Relaxed structures: AgInCl4

In AgInCl4 at 3 GPa, every Cl atom was replaced by Br or I. Each began in the structure of AgInCl4, and the atoms and the lattice relaxed at 3 GPa within its symmetry.

AgInCl4 (I-4), at 3 GPa, relaxed in HSE06 (our DFT code):
{"group": "I-4", "cell": {"a": 5.288, "c": 11.231}, "sites": [["Ag", "2a", 0, 0, 0], ["Cl", "8g", 0.2139, 0.7667, 0.3688], ["In", "2d", 0, 0.5, 0.75]]}

AgInCl4 (I-4), at 3 GPa, relaxed in r2SCAN+D3(BJ)+SOC (our DFT code):
{"group": "I-4", "cell": {"a": 5.277, "c": 10.545}, "sites": [["Ag", "2a", 0, 0, 0], ["Cl", "8g", 0.202, 0.7659, 0.3705], ["In", "2d", 0, 0.5, 0.75]]}

AgInCl4 (I-4), at 3 GPa, relaxed in HISS+SOC (our DFT code):
{"group": "I-4", "cell": {"a": 5.228, "c": 11.309}, "sites": [["Ag", "2a", 0, 0, 0], ["Cl", "8g", 0.2133, 0.7658, 0.3677], ["In", "2d", 0, 0.5, 0.75]]}

AgInBr4 (I-4), at 3 GPa, relaxed in HSE06 (our DFT code):
{"group": "I-4", "cell": {"a": 5.658, "c": 11.166}, "sites": [["Ag", "2a", 0, 0, 0], ["Br", "8g", 0.2103, 0.7664, 0.3722], ["In", "2d", 0, 0.5, 0.75]]}

AgInBr4 (I-4), at 3 GPa, relaxed in PBEsol (our DFT code):
{"group": "I-4", "cell": {"a": 5.553, "c": 10.743}, "sites": [["Ag", "2a", 0, 0, 0], ["Br", "8g", 0.1991, 0.7617, 0.3741], ["In", "2d", 0, 0.5, 0.75]]}

AgInBr4 (I-4), at 3 GPa, relaxed in r2SCAN (our DFT code):
{"group": "I-4", "cell": {"a": 5.648, "c": 10.914}, "sites": [["Ag", "2a", 0, 0, 0], ["Br", "8g", 0.2052, 0.7648, 0.3728], ["In", "2d", 0, 0.5, 0.75]]}

AgInBr4 (I-4), at 3 GPa, relaxed in HISS+SOC (our DFT code):
{"group": "I-4", "cell": {"a": 5.613, "c": 11.128}, "sites": [["Ag", "2a", 0, 0, 0], ["Br", "8g", 0.2088, 0.7669, 0.3717], ["In", "2d", 0, 0.5, 0.75]]}

AgInBr4 (I-4), at 3 GPa, relaxed in PBEsol+D3(BJ) (SIESTA) (doubtful: it relaxed to a cell whose proportions differ from the given one's by over 8%):
{"group": "I-4", "cell": {"a": 5.577, "c": 10.058}, "sites": [["Ag", "2a", 0, 0, 0], ["Br", "8g", 0.1863, 0.7605, 0.3741], ["In", "2d", 0, 0.5, 0.75]]}

AgInI4 (I-4), at 3 GPa, relaxed in HSE06 (our DFT code):
{"group": "I-4", "cell": {"a": 6.049, "c": 11.767}, "sites": [["Ag", "2a", 0, 0, 0], ["I", "8g", 0.2094, 0.7597, 0.3751], ["In", "2d", 0, 0.5, 0.75]]}

AgInI4 (I-4), at 3 GPa, relaxed in PBEsol (our DFT code):
{"group": "I-4", "cell": {"a": 5.918, "c": 11.452}, "sites": [["Ag", "2a", 0, 0, 0], ["I", "8g", 0.1988, 0.7549, 0.3767], ["In", "2d", 0, 0.5, 0.75]]}

AgInI4 (I-4), at 3 GPa, relaxed in r2SCAN+D3(BJ)+SOC (our DFT code):
{"group": "I-4", "cell": {"a": 6.003, "c": 11.549}, "sites": [["Ag", "2a", 0, 0, 0], ["I", "8g", 0.2031, 0.7566, 0.3754], ["In", "2d", 0, 0.5, 0.75]]}

AgInI4 (I-4), at 3 GPa, relaxed in HISS+SOC (our DFT code):
{"group": "I-4", "cell": {"a": 6.013, "c": 11.735}, "sites": [["Ag", "2a", 0, 0, 0], ["I", "8g", 0.2078, 0.7598, 0.3745], ["In", "2d", 0, 0.5, 0.75]]}

AgInI4 (I-4), at 3 GPa, relaxed in PBEsol+D3(BJ) (SIESTA):
{"group": "I-4", "cell": {"a": 5.912, "c": 10.956}, "sites": [["Ag", "2a", 0, 0, 0], ["I", "8g", 0.188, 0.7542, 0.3767], ["In", "2d", 0, 0.5, 0.75]]}
